Relaxed structures from a DFT study of the etch step (*Ge)GeF3 + HF(g) + HF(g) → *GeH + GeF4(g) + HF(g) (HF breaking the last Ge-Ge back bond, with a second HF as the proton's relay; once the site has reacted with 2 HF) on Ge(100)-(2×1), with one H on each dimer atom

They can include metastable forms, forms that only their symmetry keeps from distorting, and reference structures, such as a clean host or a free molecule. Many lattices were held, and may come from another functional. Learned potentials proposed many of the starting structures, and made any amorphous part.

A slab (5 F, 56 Ge and 27 H atoms), relaxed in r2SCAN+rVV10 with the first 32 atoms held:
88
Lattice="11.3135 0 0 0 11.3135 0 0 0 27.5" pbc="T T F"
H 3.677 0.849 6.007
H 9.331 0.846 6
H 4.808 1.98 6.007
H 10.467 1.982 6
H 0.846 3.674 6
H 6.505 3.677 6.007
H 1.982 4.811 6
H 7.637 4.808 6.007
H 3.674 6.503 6
H 9.334 6.505 6.007
H 4.811 7.639 6
H 10.465 7.637 6.007
H 0.849 9.334 6.007
H 6.503 9.331 6
H 1.98 10.465 6.007
H 7.639 10.467 6
Ge 2.828 0 6.937
Ge 8.485 0 6.937
Ge 0 2.828 6.937
Ge 5.657 2.828 6.937
Ge 2.828 5.657 6.937
Ge 8.485 5.657 6.937
Ge 0 8.485 6.937
Ge 5.657 8.485 6.937
Ge 1.414 1.414 8.352
Ge 7.071 1.414 8.352
Ge 4.243 4.243 8.352
Ge 9.899 4.243 8.352
Ge 1.414 7.071 8.352
Ge 7.071 7.071 8.352
Ge 4.243 9.899 8.352
Ge 9.899 9.899 8.352
Ge 5.663 0.023 9.752
Ge 11.287 0.025 9.764
Ge 2.833 2.843 9.774
Ge 8.508 2.796 9.768
Ge 0.026 5.633 9.764
Ge 5.625 5.679 9.765
Ge 2.844 8.454 9.761
Ge 8.476 8.481 9.76
Ge 7.063 4.24 11.092
Ge 9.898 7.035 11.125
Ge 1.406 9.889 11.084
Ge 4.274 1.453 11.169
Ge 1.439 4.241 11.246
Ge 7.081 9.941 11.167
Ge 9.904 1.42 11.277
Ge 4.236 7.069 11.269
Ge 8.47 5.596 12.496
Ge 11.306 8.476 12.469
Ge 2.822 11.302 12.45
Ge 5.731 2.873 12.585
Ge 5.647 8.59 12.601
Ge 0.018 2.862 12.712
Ge 8.468 11.281 12.69
Ge 2.791 5.677 12.76
Ge 7.172 7.158 13.832
Ge 1.442 1.278 13.988
Ge 9.948 9.795 14.018
Ge 4.142 9.957 14.002
Ge 7.024 1.42 14.07
Ge 4.164 4.058 14.079
Ge 9.827 4.285 14.074
Ge 1.28 7.143 14.064
H 6.074 6.283 14.506
Ge 5.119 0.466 15.299
Ge 3.277 2.15 15.321
Ge 10.717 6.193 15.329
Ge 8.951 7.953 15.289
Ge 2.298 8.984 15.298
Ge 0.512 10.735 15.272
Ge 8.698 2.581 15.412
H 9.795 1.504 15.603
Ge 5.32 5.16 15.978
F 7.041 5.09 16.297
F 2.315 5.247 16.264
F 4.848 6.709 16.613
H 5.488 0.065 16.743
H 8.489 8.348 16.705
H 2.692 8.637 16.746
H 0.145 11.144 16.716
H 2.874 2.518 16.759
H 8.231 3.007 16.805
H 11.039 5.863 16.798
H 2.387 5.166 17.215
F 4.924 4.206 17.462
H 3.753 4.588 18.34
F 2.884 4.866 18.647

A slab (5 F, 56 Ge and 27 H atoms), relaxed in r2SCAN+rVV10 with the first 32 atoms held:
88
Lattice="11.3135 0 0 0 11.3135 0 0 0 27.5" pbc="T T F"
H 3.677 0.849 6.007
H 9.331 0.846 6
H 4.808 1.98 6.007
H 10.467 1.982 6
H 0.846 3.674 6
H 6.505 3.677 6.007
H 1.982 4.811 6
H 7.637 4.808 6.007
H 3.674 6.503 6
H 9.334 6.505 6.007
H 4.811 7.639 6
H 10.465 7.637 6.007
H 0.849 9.334 6.007
H 6.503 9.331 6
H 1.98 10.465 6.007
H 7.639 10.467 6
Ge 2.828 0 6.937
Ge 8.485 0 6.937
Ge 0 2.828 6.937
Ge 5.657 2.828 6.937
Ge 2.828 5.657 6.937
Ge 8.485 5.657 6.937
Ge 0 8.485 6.937
Ge 5.657 8.485 6.937
Ge 1.414 1.414 8.352
Ge 7.071 1.414 8.352
Ge 4.243 4.243 8.352
Ge 9.899 4.243 8.352
Ge 1.414 7.071 8.352
Ge 7.071 7.071 8.352
Ge 4.243 9.899 8.352
Ge 9.899 9.899 8.352
Ge 2.835 8.468 9.745
Ge 5.659 0.027 9.769
Ge 11.287 0.028 9.767
Ge 2.832 2.843 9.775
Ge 8.516 2.788 9.766
Ge 0.029 5.627 9.761
Ge 5.626 5.676 9.762
Ge 8.472 8.487 9.761
Ge 7.078 4.238 11.083
Ge 9.906 7.039 11.106
Ge 1.402 9.889 11.086
Ge 4.258 1.462 11.194
Ge 1.435 4.23 11.248
Ge 4.228 7.09 11.231
Ge 7.075 9.935 11.186
Ge 9.919 1.426 11.29
Ge 8.494 5.597 12.469
Ge 11.297 8.472 12.466
Ge 2.826 11.278 12.47
Ge 5.745 2.88 12.597
Ge 5.656 8.543 12.608
Ge 2.774 5.715 12.706
Ge 8.468 11.289 12.696
Ge 0.028 2.863 12.752
Ge 7.132 7.06 13.836
Ge 1.378 1.183 14.009
Ge 4.419 4.411 14.025
Ge 9.892 9.745 14.01
Ge 4.146 9.902 14
Ge 7.046 1.447 14.086
Ge 9.823 4.295 14.074
Ge 1.267 7.134 14.057
H 6.108 6.057 14.417
H 3.352 3.215 14.611
Ge 5.19 0.379 15.29
Ge 10.702 6.19 15.334
Ge 8.896 7.906 15.285
Ge 2.292 8.949 15.307
Ge 0.453 10.648 15.291
Ge 8.682 2.632 15.449
Ge 3.19 1.821 15.5
H 9.777 1.557 15.671
F 1.248 3.985 15.815
H 1.922 4.641 16.084
Ge 4.824 5.219 16.321
F 2.943 5.629 16.273
F 6.571 4.812 16.35
F 5.089 6.904 16.653
H 8.453 8.336 16.696
H 0.104 11.098 16.727
H 5.562 11.295 16.734
H 8.187 3.114 16.809
H 11.04 5.91 16.807
H 2.688 8.598 16.75
H 2.946 2.345 16.92
F 4.497 4.247 17.718

A slab (5 F, 56 Ge and 27 H atoms), relaxed in r2SCAN+rVV10 with the first 32 atoms held:
88
Lattice="11.3135 0 0 0 11.3135 0 0 0 27.5" pbc="T T F"
H 3.677 0.849 6.007
H 9.331 0.846 6
H 4.808 1.98 6.007
H 10.467 1.982 6
H 0.846 3.674 6
H 6.505 3.677 6.007
H 1.982 4.811 6
H 7.637 4.808 6.007
H 3.674 6.503 6
H 9.334 6.505 6.007
H 4.811 7.639 6
H 10.465 7.637 6.007
H 0.849 9.334 6.007
H 6.503 9.331 6
H 1.98 10.465 6.007
H 7.639 10.467 6
Ge 2.828 0 6.937
Ge 8.485 0 6.937
Ge 0 2.828 6.937
Ge 5.657 2.828 6.937
Ge 2.828 5.657 6.937
Ge 8.485 5.657 6.937
Ge 0 8.485 6.937
Ge 5.657 8.485 6.937
Ge 1.414 1.414 8.352
Ge 7.071 1.414 8.352
Ge 4.243 4.243 8.352
Ge 9.899 4.243 8.352
Ge 1.414 7.071 8.352
Ge 7.071 7.071 8.352
Ge 4.243 9.899 8.352
Ge 9.899 9.899 8.352
Ge 0.023 5.637 9.747
Ge 5.67 0.006 9.776
Ge 11.287 0.022 9.761
Ge 2.832 2.846 9.769
Ge 8.504 2.796 9.766
Ge 5.628 5.679 9.764
Ge 2.85 8.454 9.761
Ge 8.465 8.499 9.763
Ge 7.076 4.252 11.092
Ge 9.916 7.062 11.09
Ge 1.417 9.896 11.078
Ge 4.272 1.462 11.169
Ge 1.415 4.236 11.222
Ge 7.053 9.894 11.234
Ge 9.889 1.402 11.268
Ge 4.24 7.063 11.271
Ge 8.52 5.622 12.447
Ge 2.833 11.297 12.448
Ge 11.31 8.49 12.458
Ge 5.74 2.883 12.581
Ge 0.023 2.828 12.681
Ge 2.769 5.672 12.715
Ge 5.638 8.505 12.707
Ge 8.451 11.285 12.711
Ge 7.219 7.051 13.908
Ge 1.438 1.273 13.971
Ge 4.129 4.054 14.039
Ge 9.871 4.294 13.997
Ge 1.31 7.172 14.042
Ge 9.942 9.795 14.013
Ge 4.138 9.968 14.026
Ge 7.017 1.447 14.093
H 6.454 5.943 14.687
Ge 5.103 0.488 15.315
Ge 3.25 2.164 15.313
Ge 10.782 6.166 15.292
Ge 9.013 7.928 15.292
Ge 2.268 9.033 15.305
Ge 0.474 10.766 15.266
Ge 8.478 2.888 15.411
F 4.483 7.21 15.592
Ge 4.725 5.508 15.955
H 9.397 2.014 16.29
H 7.664 3.805 16.335
H 2.823 2.594 16.724
H 11.159 5.78 16.738
H 8.581 8.309 16.723
H 0.09 11.207 16.696
H 5.451 0.074 16.756
H 2.597 8.703 16.771
F 3.465 5.314 17.14
F 6.082 5.732 17.098
F 5.448 2.858 17.323
H 5.868 3.245 18.084
H 6.415 4.986 18.419
F 6.556 4.287 19.053

A slab (5 F, 56 Ge and 27 H atoms), relaxed in r2SCAN+rVV10 with the first 32 atoms held:
88
Lattice="11.3135 0 0 0 11.3135 0 0 0 27.5" pbc="T T F"
H 3.677 0.849 6.007
H 9.331 0.846 6
H 4.808 1.98 6.007
H 10.467 1.982 6
H 0.846 3.674 6
H 6.505 3.677 6.007
H 1.982 4.811 6
H 7.637 4.808 6.007
H 3.674 6.503 6
H 9.334 6.505 6.007
H 4.811 7.639 6
H 10.465 7.637 6.007
H 0.849 9.334 6.007
H 6.503 9.331 6
H 1.98 10.465 6.007
H 7.639 10.467 6
Ge 2.828 0 6.937
Ge 8.485 0 6.937
Ge 0 2.828 6.937
Ge 5.657 2.828 6.937
Ge 2.828 5.657 6.937
Ge 8.485 5.657 6.937
Ge 0 8.485 6.937
Ge 5.657 8.485 6.937
Ge 1.414 1.414 8.352
Ge 7.071 1.414 8.352
Ge 4.243 4.243 8.352
Ge 9.899 4.243 8.352
Ge 1.414 7.071 8.352
Ge 7.071 7.071 8.352
Ge 4.243 9.899 8.352
Ge 9.899 9.899 8.352
Ge 0.01 5.641 9.742
Ge 5.671 0.002 9.783
Ge 11.288 0.023 9.762
Ge 2.829 2.845 9.768
Ge 8.51 2.795 9.764
Ge 5.629 5.681 9.762
Ge 2.85 8.461 9.761
Ge 8.464 8.498 9.766
Ge 7.091 4.263 11.081
Ge 9.913 7.066 11.1
Ge 1.419 9.904 11.084
Ge 4.273 1.464 11.17
Ge 1.386 4.229 11.204
Ge 7.051 9.884 11.247
Ge 9.89 1.4 11.271
Ge 4.239 7.068 11.266
Ge 8.518 5.625 12.463
Ge 0.003 8.494 12.46
Ge 2.841 11.301 12.463
Ge 5.757 2.894 12.56
Ge 0.019 2.824 12.696
Ge 2.73 5.679 12.663
Ge 5.643 8.486 12.732
Ge 8.457 11.282 12.713
Ge 1.449 1.277 13.994
Ge 4.098 4.075 13.95
Ge 9.867 4.296 14.012
Ge 7.218 7.029 13.954
Ge 1.315 7.171 14.043
Ge 9.955 9.799 14.017
Ge 4.147 9.968 14.042
Ge 7.021 1.454 14.077
H 6.49 5.936 14.787
Ge 5.12 0.504 15.313
Ge 3.279 2.199 15.3
Ge 10.794 6.167 15.3
Ge 9.029 7.935 15.299
Ge 2.28 9.026 15.32
Ge 0.487 10.762 15.284
Ge 8.452 2.899 15.42
Ge 4.465 5.54 15.887
F 4.768 7.258 15.935
H 9.349 2.036 16.33
H 7.592 3.809 16.315
F 2.89 5.557 16.642
H 2.908 2.702 16.704
H 11.175 5.785 16.743
H 8.604 8.322 16.729
H 0.102 11.188 16.716
H 5.496 0.109 16.75
H 2.611 8.674 16.779
F 5.448 5.01 17.274
H 5.587 3.555 17.841
F 5.699 2.64 18.076
H 4.415 1.628 18.494
F 3.712 1.017 18.596

A slab (5 F, 56 Ge and 27 H atoms), relaxed in r2SCAN+rVV10 with the first 32 atoms held:
88
Lattice="11.3135 0 0 0 11.3135 0 0 0 27.5" pbc="T T F"
H 3.677 0.849 6.007
H 9.331 0.846 6
H 4.808 1.98 6.007
H 10.467 1.982 6
H 0.846 3.674 6
H 6.505 3.677 6.007
H 1.982 4.811 6
H 7.637 4.808 6.007
H 3.674 6.503 6
H 9.334 6.505 6.007
H 4.811 7.639 6
H 10.465 7.637 6.007
H 0.849 9.334 6.007
H 6.503 9.331 6
H 1.98 10.465 6.007
H 7.639 10.467 6
Ge 2.828 0 6.937
Ge 8.485 0 6.937
Ge 0 2.828 6.937
Ge 5.657 2.828 6.937
Ge 2.828 5.657 6.937
Ge 8.485 5.657 6.937
Ge 0 8.485 6.937
Ge 5.657 8.485 6.937
Ge 1.414 1.414 8.352
Ge 7.071 1.414 8.352
Ge 4.243 4.243 8.352
Ge 9.899 4.243 8.352
Ge 1.414 7.071 8.352
Ge 7.071 7.071 8.352
Ge 4.243 9.899 8.352
Ge 9.899 9.899 8.352
Ge 0.02 5.638 9.745
Ge 5.669 0.006 9.775
Ge 11.287 0.023 9.761
Ge 2.829 2.847 9.768
Ge 8.506 2.796 9.765
Ge 5.628 5.679 9.764
Ge 2.85 8.456 9.763
Ge 8.465 8.498 9.763
Ge 7.079 4.255 11.09
Ge 9.915 7.062 11.091
Ge 1.416 9.9 11.08
Ge 4.272 1.464 11.166
Ge 1.406 4.236 11.22
Ge 7.053 9.894 11.232
Ge 9.89 1.404 11.269
Ge 4.239 7.063 11.272
Ge 2.831 11.307 12.448
Ge 8.518 5.624 12.452
Ge 11.311 8.491 12.456
Ge 5.745 2.885 12.576
Ge 0.018 2.833 12.689
Ge 2.759 5.673 12.707
Ge 5.637 8.507 12.708
Ge 8.451 11.286 12.708
Ge 7.225 7.061 13.914
Ge 1.444 1.286 13.975
Ge 4.13 4.063 14.023
Ge 9.861 4.297 14.007
Ge 1.309 7.174 14.043
Ge 9.948 9.801 14.009
Ge 4.136 9.975 14.02
Ge 7.019 1.448 14.089
H 6.467 5.959 14.714
Ge 5.108 0.491 15.308
Ge 3.263 2.177 15.314
Ge 10.783 6.169 15.296
Ge 9.021 7.939 15.296
Ge 2.268 9.039 15.301
Ge 0.478 10.774 15.263
Ge 8.464 2.891 15.421
F 4.535 7.277 15.597
Ge 4.705 5.559 15.907
H 9.388 2.019 16.296
H 7.632 3.795 16.342
H 5.459 0.067 16.745
H 2.843 2.614 16.725
H 11.168 5.785 16.739
H 8.582 8.32 16.724
H 0.085 11.205 16.694
H 2.597 8.708 16.767
F 3.384 5.377 17.032
F 6.008 5.671 17.121
F 5.494 2.7 17.457
H 5.693 3.202 18.239
H 6.032 5.024 18.543
F 6.044 4.377 19.243

A slab (5 F, 56 Ge and 27 H atoms), relaxed in r2SCAN+rVV10 with the first 32 atoms held:
88
Lattice="11.3135 0 0 0 11.3135 0 0 0 27.5" pbc="T T F"
H 3.677 0.849 6.007
H 9.331 0.846 6
H 4.808 1.98 6.007
H 10.467 1.982 6
H 0.846 3.674 6
H 6.505 3.677 6.007
H 1.982 4.811 6
H 7.637 4.808 6.007
H 3.674 6.503 6
H 9.334 6.505 6.007
H 4.811 7.639 6
H 10.465 7.637 6.007
H 0.849 9.334 6.007
H 6.503 9.331 6
H 1.98 10.465 6.007
H 7.639 10.467 6
Ge 2.828 0 6.937
Ge 8.485 0 6.937
Ge 0 2.828 6.937
Ge 5.657 2.828 6.937
Ge 2.828 5.657 6.937
Ge 8.485 5.657 6.937
Ge 0 8.485 6.937
Ge 5.657 8.485 6.937
Ge 1.414 1.414 8.352
Ge 7.071 1.414 8.352
Ge 4.243 4.243 8.352
Ge 9.899 4.243 8.352
Ge 1.414 7.071 8.352
Ge 7.071 7.071 8.352
Ge 4.243 9.899 8.352
Ge 9.899 9.899 8.352
Ge 0.008 5.641 9.75
Ge 5.672 0.002 9.774
Ge 11.288 0.024 9.761
Ge 2.827 2.845 9.767
Ge 8.507 2.801 9.766
Ge 5.632 5.679 9.762
Ge 2.856 8.456 9.758
Ge 8.466 8.494 9.765
Ge 7.08 4.256 11.093
Ge 9.891 7.05 11.112
Ge 1.419 9.896 11.074
Ge 4.269 1.456 11.159
Ge 1.395 4.23 11.214
Ge 7.059 9.895 11.233
Ge 9.891 1.407 11.267
Ge 4.252 7.074 11.266
Ge 11.311 8.489 12.443
Ge 8.481 5.628 12.498
Ge 2.836 11.295 12.451
Ge 5.726 2.892 12.559
Ge 0.009 2.832 12.702
Ge 2.751 5.687 12.672
Ge 5.666 8.504 12.718
Ge 8.46 11.287 12.706
Ge 1.437 1.265 13.979
Ge 4.05 4.041 13.957
Ge 9.849 4.294 14.031
Ge 7.203 7.065 13.988
Ge 1.305 7.16 14.019
Ge 9.966 9.803 13.997
Ge 4.149 9.962 14.03
Ge 7.015 1.457 14.065
H 6.391 6.119 14.879
Ge 5.112 0.503 15.303
Ge 3.259 2.175 15.295
Ge 10.786 6.175 15.296
Ge 9.045 7.962 15.292
Ge 2.275 9.008 15.292
Ge 0.487 10.753 15.275
Ge 8.438 2.883 15.434
F 4.679 5.063 15.372
H 9.327 1.999 16.331
H 7.564 3.768 16.341
H 2.889 2.686 16.703
H 11.198 5.812 16.739
H 8.673 8.374 16.729
H 2.641 8.621 16.738
H 0.09 11.174 16.706
H 5.468 0.141 16.762
H 5.008 4.726 16.752
Ge 5.736 8.309 17.173
F 5.343 4.599 17.654
H 6.274 5.727 17.83
F 6.889 6.482 17.771
F 4.486 7.684 18.255
F 6.643 9.232 18.366

A slab (55 Ge and 26 H atoms), relaxed in r2SCAN+rVV10 with the first 32 atoms held:
81
Lattice="11.3135 0 0 0 11.3135 0 0 0 27.5" pbc="T T F"
H 3.677 0.849 6.007
H 9.331 0.846 6
H 4.808 1.98 6.007
H 10.467 1.982 6
H 0.846 3.674 6
H 6.505 3.677 6.007
H 1.982 4.811 6
H 7.637 4.808 6.007
H 3.674 6.503 6
H 9.334 6.505 6.007
H 4.811 7.639 6
H 10.465 7.637 6.007
H 0.849 9.334 6.007
H 6.503 9.331 6
H 1.98 10.465 6.007
H 7.639 10.467 6
Ge 2.828 0 6.937
Ge 8.485 0 6.937
Ge 0 2.828 6.937
Ge 5.657 2.828 6.937
Ge 2.828 5.657 6.937
Ge 8.485 5.657 6.937
Ge 0 8.485 6.937
Ge 5.657 8.485 6.937
Ge 1.414 1.414 8.352
Ge 7.071 1.414 8.352
Ge 4.243 4.243 8.352
Ge 9.899 4.243 8.352
Ge 1.414 7.071 8.352
Ge 7.071 7.071 8.352
Ge 4.243 9.899 8.352
Ge 9.899 9.899 8.352
Ge 5.665 0.015 9.771
Ge 11.291 0.023 9.759
Ge 2.822 2.844 9.765
Ge 8.499 2.805 9.774
Ge 0.02 5.632 9.763
Ge 5.635 5.675 9.762
Ge 2.853 8.458 9.752
Ge 8.469 8.492 9.759
Ge 7.037 4.217 11.117
Ge 9.882 7.039 11.111
Ge 1.413 9.89 11.075
Ge 4.267 1.469 11.161
Ge 1.446 4.252 11.238
Ge 4.232 7.06 11.247
Ge 7.073 9.914 11.208
Ge 9.906 1.413 11.266
Ge 11.307 8.472 12.443
Ge 2.842 11.294 12.44
Ge 8.461 5.604 12.485
Ge 5.599 2.942 12.623
Ge 5.673 8.502 12.648
Ge 0.032 2.85 12.695
Ge 2.874 5.605 12.735
Ge 8.47 11.294 12.697
Ge 1.455 1.262 13.979
Ge 7.004 1.482 14.005
Ge 9.849 4.292 14.02
Ge 1.34 7.122 13.968
Ge 7.183 7.071 13.954
Ge 9.962 9.794 13.997
Ge 4.165 9.93 13.983
Ge 4.621 4.603 14.261
H 6.248 6.132 14.798
H 3.6 3.468 15.201
Ge 2.296 8.972 15.249
Ge 5.204 0.406 15.281
Ge 10.801 6.177 15.268
Ge 9.032 7.943 15.284
Ge 0.513 10.726 15.257
Ge 8.434 2.871 15.407
Ge 3.24 1.908 15.499
H 9.329 1.979 16.296
H 7.575 3.746 16.346
H 11.189 5.804 16.718
H 8.629 8.329 16.725
H 2.683 8.602 16.701
H 0.154 11.136 16.705
H 5.59 11.294 16.718
H 2.799 2.081 16.973
